Relaxed structures: amorphous W50Ni35P15

A learned potential made each cell by melting and quenching, and DFT then relaxed it at 0 K.

A cell of the glass, with its volume free (Ni34P14W48), relaxed in r2SCAN:
96
Lattice="10.9024 0 0 0 10.9024 0 0 0 10.9024" pbc="T T T"
W 5.688 6.785 0.002
Ni 1.981 4.466 0.06
W 10.826 6.116 0.398
Ni 3.019 6.674 0.457
P 8.505 7.087 0.533
W 8.2 1.5 1.068
W 4.645 9.08 1.238
Ni 0.075 3.508 1.332
W 1.29 8.335 1.421
W 4.442 4.565 1.475
W 9.437 10.094 1.49
W 5.01 1.45 1.632
Ni 6.836 10.501 1.741
Ni 2.612 10.781 1.837
W 0.326 1.034 1.952
W 2.599 2.657 1.954
Ni 6.835 3.349 2.146
Ni 6.636 5.698 2.136
W 7.124 8.089 2.213
W 9.119 5.038 2.251
W 1.536 5.518 2.493
W 4.043 6.965 2.807
W 9.979 7.706 2.774
Ni 9.228 2.76 2.925
P 2.999 9.197 3.276
W 5.097 10.424 3.479
W 0.632 9.945 3.627
W 7.284 1.259 3.713
P 3.308 4.471 3.825
Ni 9.589 0.608 3.882
Ni 8.013 9.622 3.921
W 4.952 2.683 3.996
W 0.582 3.167 3.981
W 2.495 1.08 4.055
Ni 5.378 5.304 4.111
W 1.468 7.513 4.339
W 7.886 6.813 4.354
W 7.593 4.171 4.498
Ni 5.695 7.935 4.518
W 10.35 5.709 4.606
Ni 9.826 8.456 5.291
Ni 1.895 5.089 5.406
Ni 3.865 6.565 5.408
P 4.573 0.818 5.495
Ni 0.31 0.67 5.615
W 9.412 2.599 5.604
W 3.748 9.227 5.702
Ni 6.343 10.379 5.695
Ni 6.781 1.931 6.027
P 5.693 3.817 6.141
Ni 1.143 9.366 6.074
Ni 7.536 8.375 6.203
W 1.567 2.736 6.309
W 8.883 10.721 6.303
Ni 2.483 0.426 6.495
W 6.139 6.122 6.531
Ni 8.778 6.293 6.565
P 2.417 7.322 6.741
W 10.667 4.538 7.062
W 0.158 7.229 7.116
P 5.588 8.648 7.089
W 3.799 4.57 7.461
W 8.08 4.105 7.576
P 3.469 2.249 7.722
W 4.709 0.209 7.795
Ni 9.208 8.642 7.798
P 7.466 1.193 7.923
W 10.297 1.83 7.952
Ni 0.175 10.298 7.996
Ni 7.013 9.897 8.103
Ni 5.771 2.683 8.179
W 2.579 9.512 8.244
W 4.245 7.012 8.332
Ni 1.842 1.102 8.706
Ni 1.625 3.553 8.726
W 7.209 7.188 8.689
Ni 5.92 4.963 8.946
Ni 9.419 6.129 8.886
P 0.805 5.591 9.002
Ni 5.115 9.101 9.45
W 9.008 10.761 9.381
Ni 8.145 2.418 9.575
Ni 1.462 7.529 9.579
W 10.143 3.865 9.801
P 3.935 5.193 9.998
W 6.205 0.573 10.143
W 3.943 2.742 10.06
W 10.06 8.454 10.099
P 3.095 8.638 10.395
W 3.573 0.179 10.489
W 0.943 10.277 10.545
Ni 10.277 1.54 10.626
W 7.36 9.109 10.636
P 1.462 2.237 10.662
W 7.856 4.849 10.714
P 6.29 2.997 10.864

A cell of the glass, with its volume free (Ni35P16W51), relaxed in r2SCAN:
102
Lattice="11.1208 0 0 0 11.1208 0 0 0 11.1208" pbc="T T T"
Ni 0.721 5.056 0.088
Ni 5.087 2.025 0.245
W 10.743 1.286 0.692
Ni 3.667 9.33 0.705
W 8.47 7.796 0.865
W 5.968 8.339 0.886
W 1.045 9.846 0.891
P 1.375 3.076 0.972
P 9.756 5.399 1.044
Ni 9.483 10.17 0.959
Ni 5.493 4.307 1.076
W 10.969 7.477 1.167
W 7.957 1.179 1.274
Ni 5.589 11.021 1.298
P 3.483 0.134 1.743
W 4.1 6.746 1.675
W 8.241 3.745 2.036
Ni 10.772 3.702 1.979
W 3.451 2.71 2.194
P 1.946 7.786 2.248
Ni 6.713 6.068 2.264
Ni 7.426 9.954 2.283
W 2.109 5.078 2.396
Ni 1.429 0.78 2.672
Ni 5.928 2.416 2.671
P 10.626 10.758 2.714
Ni 9.064 6.372 3.043
Ni 2.619 9.727 2.995
Ni 10.138 1.686 3.104
Ni 9.478 8.887 3.075
P 7.393 7.951 3.211
W 4.608 4.806 3.358
P 6.216 0.307 3.549
W 5.009 9.234 3.501
Ni 0.343 6.722 3.65
Ni 1.086 2.943 3.914
W 3.705 0.808 4.008
W 8.023 1.779 4.192
W 7.17 4.363 4.277
W 10.055 4.426 4.336
W 3.135 7.406 4.326
W 0.637 9.188 4.301
P 1.386 5.084 4.71
W 5.851 6.837 4.723
Ni 3.212 3.333 4.958
W 7.415 9.707 5.08
P 10.52 2.094 5.244
W 9.82 10.813 5.2
W 5.646 2.292 5.284
W 9.578 7.867 5.297
Ni 1.236 0.746 5.458
W 2.853 9.824 5.646
P 4.881 4.728 5.776
P 8.251 5.863 5.829
Ni 5.305 10.944 5.812
W 0.923 7.271 6.207
Ni 4.981 8.544 6.218
Ni 3.439 1.39 6.319
Ni 2.836 5.547 6.26
W 8.714 3.329 6.391
Ni 7.619 0.81 6.512
W 1.096 3.357 6.677
Ni 10.327 5.48 6.689
Ni 7.426 7.733 6.748
Ni 6.317 3.844 7.09
W 0.39 9.798 7.149
W 10.341 1.333 7.584
W 5.432 6.324 7.599
W 3.02 7.825 7.67
W 8.936 9.928 7.732
W 3.541 3.638 7.751
Ni 9.771 7.594 7.765
Ni 3.897 10.32 7.766
W 5.429 1.446 7.876
W 6.315 9.827 7.912
W 2.012 0.894 8.095
W 8.007 5.447 8.263
Ni 10.207 3.9 8.38
W 1.28 5.376 8.521
P 7.537 0.636 8.717
P 0.715 7.767 8.735
Ni 7.91 2.778 8.76
P 3.642 5.835 9.063
W 7.491 7.761 9.355
W 1.049 2.866 9.549
W 5.683 4 9.466
P 3.838 2.091 9.597
W 4.73 8.486 9.626
W 2.194 9.665 9.582
Ni 0.272 0.154 9.671
W 10.043 6.251 9.875
Ni 9.176 0.565 10.028
W 10.191 9.015 9.995
Ni 4.645 10.995 10.001
W 9.61 3.272 10.629
Ni 5.15 6.231 10.602
W 7.319 10.072 10.59
W 3.231 4.187 10.839
W 2.304 7.167 10.815
P 7.136 2.94 11.043
W 7.518 5.472 11.03
W 2.3 1.026 11.083

A cell of the glass, with its volume free (Ni34P14W48), relaxed in r2SCAN:
96
Lattice="10.9237 0 0 0 10.9237 0 0 0 10.9237" pbc="T T T"
W 4.541 3.33 0.08
P 9.201 3.892 0.146
W 0.85 7.069 0.342
W 6.136 1.064 0.543
Ni 8.568 1.717 0.509
W 8.391 9.97 0.563
Ni 3.612 7.249 0.723
W 4.291 10.068 0.897
W 6.345 8.041 0.969
W 0.291 2.561 1.065
Ni 9.216 7.57 1.13
Ni 10.805 9.44 1.108
W 7.657 5.601 1.17
W 2.069 4.641 1.348
Ni 10.364 5.297 1.318
Ni 2.839 1.705 1.619
Ni 2.165 8.969 1.622
P 1.301 0.155 1.894
Ni 6.355 3.276 2.038
Ni 9.906 0.547 2.091
W 5.062 5.746 2.16
P 3.96 3.459 2.438
P 7.596 1.178 2.532
W 8.982 3.25 2.59
Ni 6.496 10.142 2.563
P 2.922 7.045 2.815
Ni 4.656 8.384 2.874
W 0.52 7.306 2.955
Ni 9.011 9.332 2.969
W 5.008 1.321 3.27
Ni 0.396 4.399 3.277
W 9.234 6.032 3.415
W 7.11 7.646 3.458
Ni 0.461 9.901 3.494
W 3.263 10.306 3.505
W 0.68 1.851 3.619
W 7.12 4.897 3.939
Ni 2.747 5.167 3.892
Ni 4.904 3.976 4.244
W 9.172 0.756 4.511
Ni 7.031 2.435 4.485
P 2.916 1.492 4.603
W 4.953 6.645 4.722
Ni 5.637 9.482 4.919
P 7.847 9.528 4.938
W 9.64 3.328 5.071
W 10.002 8.256 5.075
P 1.581 8.957 5.118
P 1.155 4.239 5.302
Ni 10.633 5.822 5.357
Ni 0.137 10.65 5.76
P 3.92 4.835 6.041
Ni 3.644 8.617 5.959
W 4.725 2.29 6.109
Ni 8.429 5.18 6.071
W 1.968 6.548 6.133
W 7.016 0.631 6.222
Ni 6.121 4.735 6.216
Ni 2.537 10.856 6.156
W 1.181 2.077 6.295
W 7.181 7.364 6.298
P 4.645 10.795 6.553
W 9.661 1.375 7.123
Ni 0.701 8.728 7.182
W 9.045 9.654 7.191
W 7.518 2.931 7.312
W 9.693 6.943 7.439
W 10.373 4.28 7.535
W 4.959 6.609 7.616
W 2.25 4.169 7.686
W 6.136 9.383 7.748
P 2.911 8.067 7.962
Ni 2.996 1.685 8.104
Ni 0.709 0.002 8.192
W 4.844 3.865 8.345
W 7.444 5.386 8.355
Ni 3.436 10.206 8.425
W 5.505 1.255 8.666
W 1.034 6.652 8.659
P 0.7 2.179 8.758
W 8.015 0.294 9.088
Ni 9.466 2.613 9.293
W 7.699 7.911 9.391
W 4.659 8.232 9.644
W 10.222 8.836 9.602
Ni 9.613 6.211 9.929
W 0.503 4.451 9.978
W 3.073 5.415 9.974
Ni 2.22 8.7 10.023
W 7.036 3.299 10.092
Ni 2.255 2.742 10.238
P 6.25 9.94 10.188
Ni 3.853 1.032 10.336
W 5.714 5.806 10.349
Ni 10.229 0.425 10.383
W 1.673 0.088 10.481

A cell of the glass, with its volume free (Ni36P16W52), relaxed in r2SCAN:
104
Lattice="11.2196 0 0 0 11.2196 0 0 0 11.2196" pbc="T T T"
W 10.926 6.304 0.37
W 5.609 2.602 0.465
W 3.741 6.842 0.634
P 2.786 2.989 0.723
Ni 8.046 3.015 0.949
Ni 9.23 0.936 0.981
Ni 1.624 1.252 0.989
P 10.647 8.701 1.021
W 10.979 3.297 1.13
W 6.112 5.665 1.12
W 6.937 10.179 1.099
W 1.836 5.171 1.214
P 7.491 7.716 1.207
W 8.771 5.281 1.481
P 3.156 9.085 1.488
W 4.432 0.045 1.702
Ni 1.118 10.17 1.841
Ni 4.153 4.223 1.913
Ni 6.855 1.146 2.143
W 5.348 8.275 2.301
Ni 9.776 10.172 2.416
W 1.217 7.634 2.573
W 9.586 7.496 2.735
P 5.057 2.184 2.874
Ni 11.122 5.323 2.882
W 11.034 1.153 3.004
Ni 9.451 3.396 3.047
P 2.105 0.516 3.107
P 8.674 1.407 3.203
W 1.795 3.03 3.237
W 6.827 3.965 3.189
Ni 7.179 6.607 3.341
Ni 7.653 9.034 3.342
Ni 4.876 5.961 3.529
Ni 5.776 10.458 3.724
W 3.256 9.689 3.877
W 2.383 5.594 3.987
Ni 4.32 3.722 4.19
Ni 9.016 5.411 4.221
W 0.549 10.06 4.428
P 9.463 9.446 4.564
W 3.82 1.079 4.681
W 6.73 1.23 4.743
W 10.925 7.034 4.931
P 2.029 7.863 4.909
W 5.694 8.044 4.893
W 11.14 3.898 4.968
W 8.325 3.169 5.396
W 9.625 0.717 5.457
Ni 0.964 1.421 5.627
W 6.809 5.323 5.632
W 8.276 7.574 5.587
W 2.452 3.461 5.769
Ni 4.137 5.396 5.925
Ni 4.715 10.069 5.891
W 7.5 10.233 6.084
W 5.475 3.034 6.281
Ni 2.441 10.737 6.343
Ni 3.581 8.002 6.437
W 9.645 5.07 6.731
W 1.515 5.991 6.72
Ni 1.065 8.643 6.686
P 0.274 10.788 6.756
Ni 5.585 0.607 6.956
Ni 3.424 1.604 7.141
P 5.461 6.741 7.084
Ni 7.727 1.405 7.242
Ni 10.208 7.419 7.371
Ni 0.662 3.88 7.595
W 9.983 2.443 7.656
Ni 7.734 3.77 7.82
W 5.946 8.894 7.888
P 8.542 8.866 7.855
Ni 5.61 4.791 8.142
W 3.14 3.805 8.177
Ni 3.712 6.163 8.177
W 7.745 6.489 8.25
W 9.692 11.14 8.337
W 3.831 10.771 8.405
W 1.246 1.277 8.506
P 0.822 7.569 8.659
Ni 1.005 9.896 8.751
W 5.595 2.312 8.896
Ni 10.912 5.652 8.973
W 3.205 8.332 8.992
W 6.811 10.991 9.072
W 8.226 1.969 9.791
W 10.085 8.46 9.807
Ni 2.006 6.031 9.871
W 5.626 6.776 9.914
Ni 3.273 1.896 10.015
W 1.204 3.58 10.074
W 7.092 4.437 10.184
P 9.015 6.08 10.202
Ni 7.496 8.6 10.186
Ni 10.661 1.786 10.263
Ni 9.702 3.978 10.3
W 4.143 4.502 10.442
P 4.97 0.521 10.561
W 4.997 9.256 10.717
W 2.593 10.67 10.723
P 8.656 10.659 10.651
W 11.101 10.753 10.896
W 1.522 8.331 11.023

A cell of the glass, with its volume free (Ni34P14W48), relaxed in r2SCAN:
96
Lattice="10.9027 0 0 0 10.9027 0 0 0 10.9027" pbc="T T T"
W 6.053 10.156 0.094
Ni 2.656 8.74 0.25
Ni 0.663 9.901 0.152
Ni 3.101 2.588 0.304
Ni 1.902 4.923 0.282
Ni 4.845 7.182 0.264
W 0.435 7.37 0.252
Ni 8.766 6.826 0.415
Ni 8.15 3.034 0.475
W 6.674 5.288 0.608
W 5.685 2.273 0.678
W 3.677 0.189 0.915
W 10.041 4.733 0.886
W 4.236 4.65 1.341
W 7.871 0.683 1.503
W 1.288 1.079 1.56
Ni 2.799 6.863 1.657
W 7.066 8.137 1.691
Ni 10.212 10.388 1.971
Ni 1.285 3.57 2.06
W 4.323 8.85 2.094
P 0.843 5.93 2.203
W 9.921 2.248 2.468
W 1.576 9.252 2.472
Ni 8.091 5.605 2.595
W 9.817 7.63 2.573
W 5.73 0.307 2.89
W 3.64 2.408 2.937
W 6.362 3.36 2.901
W 5.282 6.404 2.942
Ni 2.643 5.105 3.308
P 3.023 0.04 3.434
W 8.396 9.811 3.456
Ni 10.38 4.737 3.664
Ni 0.409 0.503 3.932
P 1.121 2.611 3.913
P 6.057 8.848 3.887
P 8.485 3.656 4.017
Ni 7.832 1.48 4.06
Ni 3.188 7.847 4.073
Ni 7.496 7.424 4.265
P 10.619 9.272 4.269
W 0.789 7.052 4.439
P 9.179 6.313 4.698
Ni 6.855 5.186 4.822
W 4.5 4.13 4.901
W 4.356 9.809 5.142
W 5.275 1.493 5.155
P 2.979 6.051 5.198
Ni 1.73 9.671 5.161
Ni 1.395 4.34 5.291
Ni 6.954 10.288 5.45
W 2.601 1.439 5.489
W 10.087 2.506 5.503
W 5.238 6.961 5.68
Ni 9.022 8.479 5.909
P 8.14 0.962 6.216
W 7.261 3.163 6.164
W 10.252 10.82 6.179
W 10.479 5.913 6.581
Ni 0.337 8.444 6.779
W 3.089 8.18 6.874
Ni 5.691 4.922 7.088
W 4.432 2.738 7.242
P 0.597 3.72 7.218
W 7.602 6.83 7.157
P 1.672 10.445 7.26
Ni 3.851 0.002 7.413
W 2.908 5.208 7.398
W 5.75 9.045 7.39
Ni 6.349 0.801 7.482
Ni 0.686 1.557 7.59
Ni 9.176 3.987 7.588
P 1.214 6.92 8
W 8.141 9.812 8.039
Ni 9.115 1.548 8.129
Ni 4.816 6.811 8.4
W 9.669 7.529 8.832
W 10.48 10.251 8.789
W 2.339 3.075 8.856
W 6.852 3.063 8.934
P 6.509 5.518 8.999
Ni 1.566 8.8 9.02
W 0.23 5.094 9.3
W 4.651 1.248 9.439
W 4.217 9.215 9.406
W 2.034 0.52 9.627
W 4.522 4.342 9.65
Ni 8.541 5.241 9.554
P 9.507 3.227 9.655
W 6.961 7.769 9.682
Ni 7.486 0.855 9.843
W 2.786 6.64 9.805
W 9.981 1.048 10.749
Ni 0.647 2.873 10.724
W 8.919 9.376 10.873

A cell of the glass, with its volume free (Ni36P16W52), relaxed in r2SCAN:
104
Lattice="11.206 0 0 0 11.206 0 0 0 11.206" pbc="T T T"
W 10.085 3.735 0.145
Ni 11.093 8.583 0.079
W 7.903 1.553 0.29
W 8.457 9.856 0.384
W 8.766 7.106 0.633
Ni 1.637 10.443 0.556
Ni 3.707 0.493 0.912
P 5.542 1.803 0.918
Ni 6.281 8.673 1.005
W 7.624 4.165 1.071
P 5.122 5.107 1.064
W 3.403 3.242 1.218
Ni 4.406 7.205 1.179
Ni 2.056 8.062 1.22
W 0.092 6.331 1.448
P 11.018 1.505 1.465
Ni 2.576 5.578 1.563
P 10.885 9.992 1.705
Ni 1.893 1.357 2.131
Ni 6.705 6.503 2.124
W 0.673 3.695 2.164
W 3.729 9.64 2.196
W 6.369 10.849 2.336
Ni 9.385 2.627 2.38
W 8.957 0.152 2.483
Ni 7.008 2.118 2.699
Ni 8.088 8.656 2.656
W 9.407 5.072 2.859
Ni 3.157 7.236 3.118
P 9.889 7.456 3.163
W 4.398 1.81 3.259
W 4.272 4.774 3.438
W 0.887 8.705 3.371
P 6.992 4.969 3.488
W 5.614 8.295 3.464
Ni 11.189 1.319 3.779
Ni 2.359 3.119 3.819
Ni 2.553 0.063 3.911
W 1.258 5.663 3.871
P 4.806 10.567 4.296
Ni 6.118 3.418 4.531
W 8.494 2.106 4.723
W 10.841 3.649 4.734
W 7.82 7.13 4.791
W 7.557 10.076 4.776
W 3.061 8.963 4.947
P 9.768 11.114 4.867
P 3.501 6.513 5.054
Ni 8.268 4.552 5.178
Ni 10.182 6.021 5.204
W 6.126 1.15 5.297
W 9.99 8.676 5.36
W 0.844 10.531 5.521
Ni 1.743 1.744 5.671
W 5.658 5.68 5.785
Ni 4.215 2.851 5.862
W 2.354 4.514 5.976
W 1.128 7.317 6.057
W 5.424 8.532 6.126
Ni 10.46 1.45 6.299
W 3.724 0.208 6.404
P 0.606 3.19 7.01
Ni 6.568 10.634 6.96
Ni 8.033 1.418 7.098
W 6.601 3.65 7.14
W 9.411 3.657 7.144
Ni 7.997 5.822 7.122
Ni 9.272 10.58 7.131
W 7.783 8.452 7.285
W 3.524 6.937 7.437
W 10.23 6.84 7.473
Ni 0.016 9.294 7.493
W 2.518 9.399 7.513
Ni 4.293 4.396 7.906
W 2.742 2.282 8.009
W 5.355 1.343 8.133
W 0.726 0.64 8.166
W 1.627 5.294 8.369
W 5.908 6.518 8.402
W 5.107 9.536 8.537
Ni 1.085 7.723 8.905
P 7.427 2.182 9.097
Ni 0.102 3.48 9.127
Ni 9.565 1.857 9.24
P 8.313 6.795 9.202
W 7.681 10.925 9.176
W 9.644 8.819 9.305
W 8.372 4.431 9.549
W 3.044 11.154 9.491
P 0.871 9.852 9.608
P 3.03 3.668 9.872
Ni 7.137 8.47 9.891
W 5.807 3.777 10.129
W 10.604 6.073 10.076
W 3.889 5.835 10.153
Ni 3.034 8.643 10.212
Ni 4.208 1.915 10.306
P 5.104 8.012 10.457
W 10.462 0.133 10.793
W 1.5 1.831 10.814
P 1.717 6.739 10.758
W 5.665 10.693 10.817
Ni 6.605 6.197 10.883
Ni 1.362 4.515 10.988
